Relaxed structures: Im-3m W(110) on Pnma TiSi(110)

11 cells of W(110) on 2 of TiSi(110), with [1-13] along [001]; the film is strained by +0.5% and −4.8% in the plane and +1.8% along its normal. The learned potential PET-MAD placed the film on the substrate, for up to three pairs of terminations. DFT then relaxed up to 6 Å on each side of the interface, with the rest of the substrate held and the rest of the film rigid, and the same atoms of each slab alone.

The interface (Si32Ti32W66), relaxed in r2SCAN+rVV10:
130
Lattice="4.9881 0 0 0 14.8865 0 0 0 38.4" pbc="T T F"
Ti 1.946 5.649 6.844
Ti 1.946 13.092 6.844
Si 4.44 4.837 6.915
Si 4.44 12.28 6.915
Si 1.782 0.674 7.14
Si 1.782 8.117 7.14
Ti 4.365 7.326 7.794
Ti 4.365 14.769 7.794
Ti 0.637 2.788 8.22
Ti 0.637 10.232 8.22
Si 3.182 2.089 8.39
Si 3.182 9.532 8.39
Si 0.682 5.229 8.903
Si 0.682 12.672 8.903
Ti 3.116 4.489 9.277
Ti 3.116 11.932 9.277
Ti 1.85 7.371 9.722
Ti 1.85 14.814 9.722
Si 4.242 6.614 10.185
Si 4.242 14.057 10.185
Si 1.804 2.362 10.419
Si 1.804 9.805 10.419
Ti 4.354 1.622 10.823
Ti 4.354 9.065 10.823
Ti 0.635 4.475 11.33
Ti 0.635 11.918 11.33
Si 3.214 3.738 11.726
Si 3.214 11.181 11.726
Si 0.722 6.939 11.996
Si 0.722 14.382 11.996
Ti 3.133 6.191 12.414
Ti 3.133 13.634 12.414
Ti 1.855 1.627 12.884
Ti 1.855 9.07 12.884
Si 4.26 0.856 13.319
Si 4.284 8.318 13.32
Si 1.761 4.112 13.524
Si 1.811 11.55 13.61
Ti 4.395 10.805 13.943
Ti 4.342 3.349 13.955
Ti 0.65 6.227 14.469
Ti 0.635 13.658 14.52
Si 3.16 5.495 14.837
Si 3.23 12.901 14.991
Si 0.67 1.21 15.212
Si 0.815 8.662 15.161
Ti 3.07 0.467 15.649
Ti 3.228 7.93 15.663
Ti 1.738 3.412 15.87
Ti 1.939 10.82 16.063
Si 4.429 10.155 16.344
Si 4.161 2.636 16.354
Ti 4.411 5.095 16.911
Si 1.702 13.291 16.861
Si 1.901 5.705 16.951
Ti 4.282 12.544 17.473
Ti 0.946 7.958 17.678
Ti 0.406 0.605 17.828
Ti 2.519 2.498 18.241
Si 3.599 7.051 18.205
Ti 3.239 9.599 18.342
Si 2.974 14.807 18.298
Si 0.735 10.432 18.402
Si 4.944 3.346 18.482
W 1.836 12.599 19.307
W 0.449 5.819 20.17
W 3.271 4.443 20.306
W 4.881 8.549 20.311
W 4.242 13.88 20.31
W 1.538 0.316 20.39
W 3.822 1.675 20.356
W 2.607 7.215 20.411
W 4.433 11.29 20.36
W 1.106 3.039 20.509
W 2.117 9.966 20.517
W 4.602 3.779 22.601
W 1.861 5.138 22.595
W 4.114 6.481 22.572
W 1.347 7.833 22.633
W 3.62 9.188 22.643
W 3.174 11.921 22.611
W 0.524 13.228 22.578
W 2.808 14.583 22.618
W 0.098 1.049 22.653
W 2.373 2.405 22.671
W 0.893 10.556 22.668
W 1.423 0.385 24.904
W 3.692 1.739 24.899
W 0.963 3.103 24.902
W 3.225 4.459 24.885
W 0.493 5.801 24.88
W 2.754 7.152 24.89
W 0.026 8.507 24.896
W 2.291 9.86 24.906
W 4.559 11.224 24.907
W 1.855 12.572 24.893
W 4.139 13.919 24.901
W 0.045 1.067 27.17
W 2.312 2.42 27.17
W 4.579 3.774 27.17
W 1.859 5.127 27.17
W 4.126 6.48 27.17
W 1.405 7.834 27.17
W 3.672 9.187 27.17
W 0.952 10.54 27.17
W 3.219 11.894 27.17
W 0.498 13.247 27.17
W 2.765 14.6 27.17
W 1.41 0.389 29.433
W 3.677 1.743 29.433
W 0.956 3.096 29.433
W 3.224 4.449 29.433
W 0.503 5.803 29.433
W 2.77 7.156 29.433
W 0.049 8.509 29.433
W 2.317 9.863 29.433
W 4.584 11.216 29.433
W 1.863 12.569 29.433
W 4.131 13.923 29.433
W 0.053 1.066 31.632
W 2.321 2.419 31.632
W 4.588 3.773 31.632
W 1.867 5.126 31.632
W 4.134 6.479 31.632
W 1.413 7.833 31.632
W 3.681 9.186 31.632
W 0.96 10.539 31.632
W 3.227 11.893 31.632
W 0.507 13.246 31.632
W 2.774 14.599 31.632

The strained slab of Im-3m W(110) alone (W66), relaxed in r2SCAN+rVV10:
66
Lattice="4.9881 0 0 0 14.8865 0 0 0 25.6" pbc="T T F"
W 1.407 0.417 7.178
W 3.674 1.771 7.178
W 0.953 3.124 7.178
W 3.221 4.477 7.178
W 0.5 5.831 7.178
W 2.767 7.184 7.178
W 0.046 8.537 7.178
W 2.314 9.891 7.178
W 4.581 11.244 7.178
W 1.86 12.597 7.178
W 4.128 13.951 7.178
W 0.045 1.095 9.385
W 2.312 2.448 9.385
W 4.579 3.802 9.385
W 1.859 5.155 9.385
W 4.126 6.508 9.385
W 1.405 7.862 9.385
W 3.672 9.215 9.385
W 0.952 10.568 9.385
W 3.219 11.922 9.385
W 0.498 13.275 9.385
W 2.765 14.628 9.385
W 1.404 0.419 11.669
W 3.671 1.772 11.669
W 0.951 3.125 11.669
W 3.218 4.479 11.669
W 0.497 5.832 11.669
W 2.765 7.185 11.669
W 0.044 8.539 11.669
W 2.311 9.892 11.669
W 4.578 11.245 11.669
W 1.858 12.599 11.669
W 4.125 13.952 11.669
W 0.043 1.095 13.939
W 2.311 2.449 13.939
W 4.578 3.802 13.939
W 1.857 5.155 13.939
W 4.125 6.509 13.939
W 1.404 7.862 13.939
W 3.671 9.215 13.939
W 0.951 10.569 13.939
W 3.218 11.922 13.939
W 0.497 13.275 13.939
W 2.764 14.629 13.939
W 1.409 0.418 16.202
W 3.676 1.771 16.202
W 0.955 3.124 16.202
W 3.223 4.478 16.202
W 0.502 5.831 16.202
W 2.769 7.184 16.202
W 0.048 8.538 16.202
W 2.316 9.891 16.202
W 4.583 11.244 16.202
W 1.862 12.598 16.202
W 4.13 13.951 16.202
W 0.052 1.095 18.401
W 2.319 2.448 18.401
W 4.587 3.801 18.401
W 1.866 5.154 18.401
W 4.133 6.508 18.401
W 1.412 7.861 18.401
W 3.68 9.214 18.401
W 0.959 10.568 18.401
W 3.226 11.921 18.401
W 0.505 13.274 18.401
W 2.773 14.628 18.401

The interface (Si32Ti32W66), relaxed in r2SCAN+rVV10:
130
Lattice="4.9881 0 0 0 14.8865 0 0 0 38.4" pbc="T T F"
Si 1.836 0.611 6.671
Si 1.836 8.054 6.671
Ti 4.349 0.014 7.289
Ti 4.349 7.457 7.289
Ti 0.602 2.746 7.789
Ti 0.602 10.189 7.789
Si 3.133 2.145 7.872
Si 3.133 9.588 7.872
Si 0.633 5.261 8.142
Si 0.633 12.705 8.142
Ti 3.092 4.509 8.801
Ti 3.092 11.953 8.801
Ti 1.853 7.362 9.2
Ti 1.853 14.805 9.2
Si 4.268 6.593 9.619
Si 4.268 14.037 9.619
Si 1.816 2.371 9.923
Si 1.816 9.814 9.923
Ti 4.36 1.622 10.297
Ti 4.36 9.065 10.297
Ti 0.645 4.509 10.739
Ti 0.645 11.952 10.739
Si 3.232 3.751 11.205
Si 3.232 11.195 11.205
Si 0.725 6.955 11.471
Si 0.725 14.399 11.471
Ti 3.129 6.202 11.892
Ti 3.129 13.646 11.892
Ti 1.855 1.627 12.343
Ti 1.855 9.07 12.343
Si 4.266 0.879 12.761
Si 4.266 8.322 12.761
Si 1.772 4.101 13.04
Si 1.772 11.544 13.04
Ti 4.349 3.353 13.457
Ti 4.349 10.796 13.457
Ti 0.652 6.23 13.932
Ti 0.613 13.674 13.88
Si 3.221 5.492 14.295
Si 3.183 12.961 14.271
Si 0.733 8.694 14.629
Si 0.758 1.214 14.706
Ti 3.196 0.516 15.13
Ti 3.152 7.937 15.091
Ti 1.835 10.86 15.511
Ti 1.921 3.375 15.576
Si 4.229 10.066 15.868
Si 4.38 2.599 16.017
Si 1.797 13.425 16.11
Si 1.92 5.903 16.203
Ti 4.479 5.095 16.398
Ti 4.366 12.566 16.365
Ti 0.616 7.921 17.071
Ti 0.736 0.509 17.456
Si 0.561 10.366 17.768
Si 3.28 14.494 17.847
Si 3.118 7.323 18.002
Ti 3.082 2.091 18.106
Ti 2.964 9.847 18.098
Si 0.549 3.057 18.243
Ti 2.551 4.815 18.403
Ti 1.68 12.514 18.377
Si 0.066 5.829 18.674
Si 4.172 12.09 18.684
W 1.014 7.774 20.23
W 4.576 1.059 20.325
W 0.548 10.442 20.388
W 2.336 14.605 20.352
W 1.834 2.418 20.453
W 4.09 3.755 20.502
W 3.644 6.44 20.618
W 3.312 9.067 20.6
W 0.128 13.266 20.592
W 1.355 5.076 20.683
W 2.822 11.795 20.663
W 0.976 0.362 22.719
W 3.241 1.687 22.714
W 0.51 3.024 22.756
W 2.786 4.381 22.823
W 0.052 5.761 22.833
W 2.305 7.109 22.811
W 4.615 8.45 22.773
W 1.879 9.796 22.771
W 4.168 11.152 22.802
W 1.428 12.527 22.793
W 3.694 13.902 22.753
W 4.601 1.012 25.035
W 1.879 2.355 25.041
W 0.065 13.204 25.047
W 2.332 14.552 25.03
W 4.147 3.708 25.051
W 1.419 5.064 25.069
W 3.684 6.429 25.069
W 0.968 7.784 25.065
W 3.24 9.135 25.058
W 0.526 10.489 25.054
W 2.79 11.843 25.054
W 0.972 0.336 27.325
W 3.24 1.689 27.325
W 0.519 3.043 27.325
W 2.786 4.396 27.325
W 0.065 5.749 27.325
W 2.333 7.103 27.325
W 4.6 8.456 27.325
W 1.879 9.809 27.325
W 4.146 11.162 27.325
W 1.426 12.516 27.325
W 3.693 13.869 27.325
W 4.605 1.012 29.588
W 1.884 2.365 29.588
W 4.151 3.718 29.588
W 1.431 5.072 29.588
W 3.698 6.425 29.588
W 0.977 7.778 29.588
W 3.244 9.132 29.588
W 0.524 10.485 29.588
W 2.791 11.838 29.588
W 0.07 13.192 29.588
W 2.337 14.545 29.588
W 0.981 0.335 31.787
W 3.248 1.688 31.787
W 0.527 3.042 31.787
W 2.795 4.395 31.787
W 0.074 5.748 31.787
W 2.341 7.102 31.787
W 4.609 8.455 31.787
W 1.888 9.808 31.787
W 4.155 11.162 31.787
W 1.434 12.515 31.787
W 3.702 13.868 31.787
